Relaxed structures: Au(111) on N-ended Ta2N(11−21) (ε-Fe2N structure)

The metal film is strained to fit the substrate, and the learned potential PET-MAD placed it. DFT then relaxed the substrate's upper half and the film's two nearest planes, with the rest of the film rigid.

The substrate's slab alone (24 N and 48 Ta atoms), relaxed in r2SCAN+rVV10:
72
Lattice="7.2167 0 0 2.8489 14.1494 0 0 0 28.5012" pbc="T T F"
N 1.862 1.575 5.519
N 7.181 3.943 5.5
N 3.287 8.649 5.519
N 8.605 11.017 5.5
Ta 6.937 1.785 5.663
Ta 5.106 4.09 5.675
Ta 3.019 6.564 5.656
Ta 8.361 8.86 5.663
Ta 6.53 11.165 5.675
Ta 4.444 13.639 5.656
Ta 3.993 1.327 5.938
Ta 2.045 3.654 5.948
Ta 7.42 6.055 5.875
Ta 5.418 8.402 5.938
Ta 3.469 10.729 5.948
Ta 8.844 13.13 5.875
N 3.555 4.91 6.831
N 4.979 11.984 6.831
Ta 1.729 1.429 7.822
Ta 5.095 6.152 7.803
Ta 3.154 8.504 7.822
Ta 6.52 13.227 7.803
Ta 7.042 3.779 7.851
Ta 8.466 10.854 7.851
N 7.208 5.921 7.96
N 8.632 12.995 7.96
Ta 5.968 0.986 8.215
Ta 4.059 3.332 8.212
Ta 2.098 5.686 8.199
Ta 7.393 8.061 8.215
Ta 5.484 10.407 8.212
Ta 3.522 12.761 8.199
N 7.47 2.177 9.187
N 3.608 6.893 9.187
N 8.894 9.252 9.187
N 5.033 13.968 9.187
Ta 3.658 1.079 10.136
Ta 7.064 5.78 10.135
Ta 5.082 8.154 10.136
Ta 8.488 12.854 10.135
Ta 1.72 3.397 10.176
Ta 3.144 10.472 10.176
N 3.84 3.192 10.396
N 5.264 10.266 10.396
Ta 0.678 0.546 10.533
Ta 4.054 5.289 10.523
Ta 2.103 7.62 10.533
Ta 5.478 12.364 10.523
Ta 5.979 2.891 10.59
Ta 7.403 9.966 10.59
N 5.6 6.584 11.441
N 7.024 13.659 11.441
Ta 5.637 0.681 12.46
Ta 3.674 2.985 12.519
Ta 7.061 7.755 12.46
Ta 5.098 10.06 12.519
Ta 1.761 5.394 12.585
Ta 3.185 12.469 12.585
Ta 0.781 2.565 12.671
Ta 6.019 4.878 12.656
Ta 2.206 9.64 12.671
Ta 7.444 11.953 12.656
Ta 2.652 0.197 12.768
N 0.534 0.436 12.829
Ta 4.076 7.272 12.768
N 1.958 7.511 12.829
N 3.858 5.105 12.854
N 5.283 12.18 12.854
N 4.121 1.351 13.6
N 7.648 4.281 13.601
N 5.545 8.425 13.6
N 9.072 11.356 13.601

The strained film alone (60 Au atoms), relaxed in r2SCAN+rVV10:
60
Lattice="7.2167 0 0 2.8489 14.1494 0 0 0 28.5012" pbc="T T F"
Au 5.539 0.756 15.481
Au 0.918 1.699 15.481
Au 3.513 2.642 15.481
Au 6.109 3.586 15.481
Au 1.487 4.529 15.481
Au 4.083 5.472 15.481
Au 6.678 6.416 15.481
Au 2.057 7.359 15.481
Au 4.653 8.302 15.481
Au 7.248 9.245 15.481
Au 2.627 10.189 15.481
Au 5.223 11.132 15.481
Au 7.818 12.075 15.481
Au 3.197 13.019 15.481
Au 5.792 13.962 15.481
Au 7.086 0.438 18.008
Au 2.465 1.381 18.008
Au 5.06 2.324 18.008
Au 7.655 3.268 18.008
Au 3.034 4.211 18.008
Au 5.63 5.154 18.008
Au 8.225 6.097 18.008
Au 3.604 7.041 18.008
Au 6.2 7.984 18.008
Au 8.795 8.927 18.008
Au 4.174 9.871 18.008
Au 6.769 10.814 18.008
Au 9.365 11.757 18.008
Au 4.744 12.7 18.008
Au 7.339 13.644 18.008
Au 1.441 0.115 20.465
Au 4.037 1.058 20.465
Au 6.632 2.002 20.465
Au 2.011 2.945 20.465
Au 4.607 3.888 20.465
Au 7.202 4.832 20.465
Au 2.581 5.775 20.465
Au 5.176 6.718 20.465
Au 7.772 7.661 20.465
Au 3.151 8.605 20.465
Au 5.746 9.548 20.465
Au 8.342 10.491 20.465
Au 3.72 11.434 20.465
Au 6.316 12.378 20.465
Au 8.911 13.321 20.465
Au 5.577 0.744 22.833
Au 0.956 1.687 22.833
Au 3.551 2.631 22.833
Au 6.147 3.574 22.833
Au 1.526 4.517 22.833
Au 4.121 5.46 22.833
Au 6.717 6.404 22.833
Au 2.096 7.347 22.833
Au 4.691 8.29 22.833
Au 7.287 9.233 22.833
Au 2.665 10.177 22.833
Au 5.261 11.12 22.833
Au 7.856 12.063 22.833
Au 3.235 13.007 22.833
Au 5.831 13.95 22.833
